Relaxed point defects in MgGeAs2 (I-42d)

Each is one defect in a periodic cell, named by the atoms that it adds and removes. Nearby atoms may have rearranged, and its site needn't be the most stable one. Unless it was free, the lattice is the bulk crystal's, which may come from another functional.

Na in place of one Mg atom (As24Ge12Mg11Na, charge +1), loosely relaxed in r2SCAN:
48
Lattice="-8.9444 2.9815 -5.5499 -2.9815 8.9444 5.5499 2.9815 8.9444 -5.5499" pbc="T T T"
Mg -5.966 9.014 -8.435
Mg -5.902 14.74 -8.305
As -4.461 10.581 -6.951
As -7.433 7.359 -6.935
As -7.473 13.261 -6.837
Ge -5.91 5.991 -5.557
Mg -2.946 8.98 -5.578
Ge -5.969 17.743 -5.619
Mg -8.902 8.937 -5.48
Ge -5.943 11.91 -5.522
Mg -9.004 14.849 -5.407
Ge -0.049 11.883 -5.168
As -7.275 4.446 -4.289
As 1.437 7.642 -4.263
As -4.586 7.509 -4.178
As -4.535 13.369 -4.165
As -7.298 10.457 -4.099
As -7.284 16.348 -4.135
As -1.434 10.362 -3.953
Mg -3.088 17.766 -2.965
Ge -6.009 2.864 -2.944
Mg -2.895 6.095 -2.829
Ge -5.956 8.931 -2.769
Ge -5.897 14.894 -2.795
Ge 0.049 8.878 -2.696
Mg -8.955 11.881 -2.654
Ge 0.062 14.827 -2.684
Mg -3.03 11.929 -2.617
As -2.202 2.219 -1.819
As -4.086 3.945 -1.689
As -7.403 7.495 -1.441
As -7.419 13.588 -1.409
As -4.451 16.275 -1.398
As -1.461 7.585 -1.283
As -10.427 10.205 -1.301
As -4.503 10.231 -1.301
As -1.474 13.545 -1.309
Mg -5.89 5.919 -0.011
Mg -5.967 11.959 -0.012
Ge -2.879 15.039 -0.021
Ge -2.987 8.923 0.066
As -7.617 10.361 1.227
As -4.31 13.566 1.254
As -4.267 7.339 1.415
As -1.546 4.435 1.493
As -1.752 10.406 1.576
Ge -3.049 12.139 2.719
Na -3.203 9.36 4.97

Na in place of one Mg atom (As24Ge12Mg11Na, charge +3), loosely relaxed in r2SCAN:
48
Lattice="-8.9444 2.9815 -5.5499 -2.9815 8.9444 5.5499 2.9815 8.9444 -5.5499" pbc="T T T"
Mg -5.997 14.659 -8.524
Mg -6.06 9.072 -8.271
Ge -3.034 11.951 -8.327
As -7.457 7.305 -6.922
As -4.509 10.665 -6.907
As -7.491 13.375 -6.865
Ge -5.995 5.94 -5.488
Mg -8.938 8.95 -5.548
Mg -3.065 8.958 -5.482
Ge -0.19 11.946 -5.533
Ge -5.942 12.051 -5.543
Mg -2.97 14.911 -5.469
Mg -8.977 14.895 -5.363
Ge -5.927 17.826 -5.125
As -7.376 4.27 -4.419
As 1.424 7.716 -4.277
As -7.255 10.486 -4.249
As -4.69 7.434 -4.08
As -1.46 10.473 -4.094
As -4.617 13.502 -4.096
As -7.373 16.381 -3.899
Mg -2.911 5.996 -2.79
Ge -5.956 9.044 -2.794
Ge 0.018 9.034 -2.758
Mg -8.749 11.974 -2.786
Ge 0.083 14.662 -2.793
Mg -3.018 11.992 -2.661
Mg -2.971 17.705 -2.715
Ge -5.943 14.888 -2.609
As -7.86 7.871 -1.662
As -9.705 9.639 -1.75
As -1.74 1.734 -1.456
As -4.527 4.423 -1.469
As -1.439 7.623 -1.395
As -4.47 10.257 -1.299
As -7.433 13.563 -1.26
As -1.445 13.568 -1.255
As -4.5 16.26 -1.238
Ge -2.93 8.908 0.033
Mg -5.903 11.921 0.056
Ge -2.886 14.981 0.115
As -1.632 4.345 1.267
As -4.274 13.443 1.4
As -4.208 7.395 1.468
As -1.663 10.355 1.549
As -7.493 10.483 1.546
Ge -3.004 11.914 2.854
Na -2.757 8.632 4.663

Na in place of one Mg atom (As24Ge12Mg11Na, atomic moments summing to 0.5 μB), relaxed in r2SCAN:
48
Lattice="-8.9444 2.9815 -5.5499 -2.9815 8.9444 5.5499 2.9815 8.9444 -5.5499" pbc="T T T"
Mg -5.973 8.983 -8.39
Ge -3.017 11.934 -8.344
Mg -5.905 14.817 -8.338
As -7.426 7.338 -6.916
As -4.489 10.588 -6.944
As -7.459 13.259 -6.915
Mg -2.977 8.974 -5.575
Ge -5.931 5.989 -5.51
Mg -8.936 8.957 -5.523
Ge -5.967 11.919 -5.53
Ge -0.084 11.985 -5.498
Mg -8.951 14.892 -5.523
Mg -2.985 14.902 -5.485
Ge -5.935 17.817 -5.546
As -7.291 4.442 -4.26
As -4.577 7.493 -4.153
As 1.364 7.519 -4.228
As -7.305 10.435 -4.122
As -1.369 10.429 -4.133
As -4.613 13.39 -4.129
As -7.298 16.369 -4.139
Mg -2.969 5.985 -2.761
Ge -5.955 8.928 -2.754
Ge 0.016 8.919 -2.78
Ge -5.972 14.869 -2.757
Mg -3.024 17.761 -2.834
Mg -8.942 11.886 -2.698
Mg -2.996 11.906 -2.728
Ge 0.076 14.828 -2.749
As -1.829 1.919 -1.712
As -4.522 4.361 -1.403
As -7.418 7.537 -1.383
As -1.479 7.611 -1.36
As -10.389 10.185 -1.356
As -1.487 13.549 -1.373
As -7.455 13.562 -1.351
As -4.496 16.23 -1.373
As -4.48 10.261 -1.332
Ge -2.974 8.928 0.039
Mg -5.967 11.919 0.033
Ge -2.95 14.938 0.003
As -1.585 4.416 1.389
As -4.264 7.391 1.433
As -7.605 10.418 1.394
As -1.626 10.41 1.447
As -4.321 13.458 1.359
Ge -2.945 12.007 2.739
Na -3.124 9.122 5.161

Na in place of one Mg atom (As24Ge12Mg11Na, charge +2, atomic moments summing to 0.5 μB), loosely relaxed in r2SCAN:
48
Lattice="-8.9444 2.9815 -5.5499 -2.9815 8.9444 5.5499 2.9815 8.9444 -5.5499" pbc="T T T"
Mg -6.006 14.665 -8.54
Mg -6.053 9.091 -8.265
Ge -3.04 11.955 -8.345
As -7.442 7.314 -6.913
As -4.474 10.647 -6.9
As -7.482 13.358 -6.878
Mg -8.934 8.964 -5.56
Ge -5.928 12.033 -5.563
Ge -5.995 5.954 -5.497
Mg -3.051 8.969 -5.478
Ge -0.194 11.949 -5.545
Mg -2.958 14.902 -5.452
Mg -8.966 14.89 -5.385
Ge -5.937 17.83 -5.133
As -7.364 4.277 -4.411
As 1.421 7.65 -4.256
As -7.256 10.496 -4.245
As -4.667 7.433 -4.09
As -1.443 10.471 -4.084
As -4.623 13.497 -4.099
As -7.382 16.377 -3.91
Mg -2.93 5.995 -2.775
Ge -5.953 9.034 -2.812
Ge 0.027 9.016 -2.777
Mg -8.751 11.986 -2.779
Ge 0.076 14.662 -2.805
Mg -3.019 11.982 -2.67
Mg -2.972 17.73 -2.679
Ge -5.95 14.898 -2.618
As -9.725 9.647 -1.753
As -7.873 7.88 -1.67
As -4.539 4.41 -1.456
As -1.7 1.759 -1.449
As -1.442 7.628 -1.396
As -4.485 10.261 -1.297
As -7.424 13.566 -1.256
As -1.453 13.561 -1.264
As -4.494 16.246 -1.231
Ge -2.931 8.916 0.033
Mg -5.931 11.915 0.077
Ge -2.913 14.967 0.11
As -1.628 4.356 1.247
As -4.287 13.43 1.413
As -4.218 7.412 1.479
As -1.657 10.364 1.544
As -7.493 10.45 1.564
Ge -2.99 11.948 2.838
Na -2.79 8.63 4.705

Na in place of one Mg atom (As48Ge24Mg23Na, charge -1), relaxed in r2SCAN:
96
Lattice="8.9444 8.9444 5.5499 8.9444 -8.9444 -5.5499 -5.9629 5.9629 -11.0998" pbc="T T T"
As 4.698 -1.43 -15.242
Mg 2.98 -0.009 -13.915
As 4.494 -4.318 -12.51
As -1.43 1.585 -12.492
As 4.453 1.64 -12.51
Mg 5.964 -5.95 -11.091
Mg 5.93 -0.037 -11.149
Ge 8.887 2.944 -11.066
Ge 2.983 2.988 -11.105
As 7.607 -4.439 -9.728
As 4.307 -1.499 -9.731
As 7.537 1.429 -9.722
As 1.639 1.495 -9.712
As 10.198 4.403 -9.681
As -1.638 4.458 -9.73
As 4.323 4.476 -9.713
As 1.629 7.442 -9.723
As 7.595 7.463 -9.739
Mg 5.949 -2.977 -8.331
Ge 2.983 0.002 -8.327
Ge 8.93 -0.006 -8.33
Mg -0.001 2.993 -8.325
Mg 5.954 2.971 -8.325
Mg 11.924 2.997 -8.349
Ge 8.913 5.941 -8.342
Ge -2.953 5.989 -8.343
Ge 2.981 5.967 -8.324
Mg 5.973 8.937 -8.331
Mg 0.013 8.967 -8.337
As 7.39 -7.225 -6.965
As 10.437 1.347 -6.964
As -1.458 7.312 -6.954
As 10.437 7.284 -6.978
As 7.453 -1.353 -6.933
As 1.476 -1.327 -6.937
As 4.467 1.336 -6.926
As 1.5 4.624 -6.931
As 7.416 4.633 -6.932
As 4.461 7.32 -6.935
As 1.478 10.589 -6.917
Ge 5.916 -5.915 -5.593
Mg 8.947 -2.992 -5.55
Ge 11.912 0.007 -5.553
Mg 8.934 2.983 -5.588
Ge 11.922 5.949 -5.578
Ge 0.018 5.986 -5.551
Ge 6.007 11.876 -5.587
Na 2.978 14.898 -5.551
Ge -0.002 0.015 -5.53
Ge 5.963 -0.013 -5.546
Mg 2.972 2.975 -5.535
Ge 5.936 5.966 -5.538
Mg 8.982 8.901 -5.545
Mg 2.979 8.961 -5.541
As 7.29 -4.47 -4.185
As 10.578 -1.492 -4.17
As 7.305 1.498 -4.18
As 13.264 1.491 -4.162
As 10.565 4.466 -4.196
As 7.3 7.448 -4.156
As 1.357 7.463 -4.152
As 4.636 10.44 -4.168
As 4.611 -1.479 -4.142
As 1.328 1.509 -4.135
As 4.601 4.474 -4.149
Ge 5.972 -2.988 -2.781
Ge 11.929 -2.969 -2.774
Mg 8.936 -0.002 -2.795
Mg 14.911 0.013 -2.755
Ge -0.031 3.015 -2.764
Ge 5.964 2.983 -2.777
Ge 11.91 2.995 -2.79
Mg 8.951 5.958 -2.782
Ge 5.968 8.957 -2.773
Mg 2.968 0.005 -2.749
Mg 2.977 5.969 -2.748
As 7.454 -1.634 -1.396
As 13.411 -1.639 -1.38
As 10.431 1.628 -1.411
As 4.477 1.654 -1.381
As 1.501 4.323 -1.373
As 7.462 4.321 -1.395
As 13.346 4.381 -1.393
As 4.482 7.616 -1.38
As 7.456 10.3 -1.38
Mg 5.954 -0.008 -0.008
Mg 11.922 0.004 -0.007
Ge 3.029 3.021 0.035
Ge 8.943 2.958 -0.012
Mg 6.008 6.002 -0.006
Mg 11.885 5.993 0.035
As 10.276 4.44 1.379
As 4.373 4.536 1.383
As 7.625 7.459 1.421
Ge 8.972 5.936 2.79
As 10.505 7.225 4.129

One interstitial Na atom (As24Ge12Mg12Na, charge +1), relaxed in r2SCAN:
49
Lattice="-8.9444 2.9815 -5.5499 -2.9815 8.9444 5.5499 2.9815 8.9444 -5.5499" pbc="T T T"
Mg -5.955 11.9 -11.063
Mg -5.837 9.08 -8.096
As -7.324 13.163 -7.054
As -7.488 7.288 -6.876
As -4.337 10.644 -6.809
Ge -6.012 17.907 -5.554
Ge -5.96 5.95 -5.532
Mg -2.954 8.924 -5.455
Ge -5.932 11.925 -5.511
Ge -0.015 11.933 -5.516
As -7.3 4.464 -4.151
As 1.339 7.389 -4.177
As -7.304 10.445 -4.153
As -4.637 13.47 -4.163
As -7.407 16.407 -4.194
As -4.638 7.45 -4.135
As -1.318 10.424 -4.113
Ge -5.927 3.011 -2.766
Mg -8.895 5.995 -2.801
Mg -2.98 5.983 -2.762
Ge -5.982 8.945 -2.762
Ge 0.017 8.888 -2.791
Mg -8.954 11.941 -2.79
Mg -3.032 11.915 -2.819
Ge -6.039 14.917 -2.812
As -1.534 13.574 -1.474
As -4.445 4.343 -1.366
As -7.473 7.621 -1.358
As -1.484 7.607 -1.376
As -10.454 10.303 -1.406
As -4.484 10.293 -1.392
As -7.471 13.571 -1.388
As -4.55 16.301 -1.448
As -1.549 1.577 -1.325
Mg 0.12 11.786 -0.276
Ge -3.091 14.947 -0.105
Mg -5.961 5.985 -0.009
Mg -0.019 5.98 0.034
Ge -2.978 8.97 -0.02
Mg -5.995 11.913 -0.018
As -1.635 4.47 1.411
As -4.315 7.477 1.365
As -7.627 10.436 1.384
As -1.623 10.469 1.362
As -4.379 13.404 1.388
Na -1.368 13.404 1.373
Ge -2.987 5.984 2.743
Mg -5.977 8.946 2.723
Ge -3.073 11.846 2.845
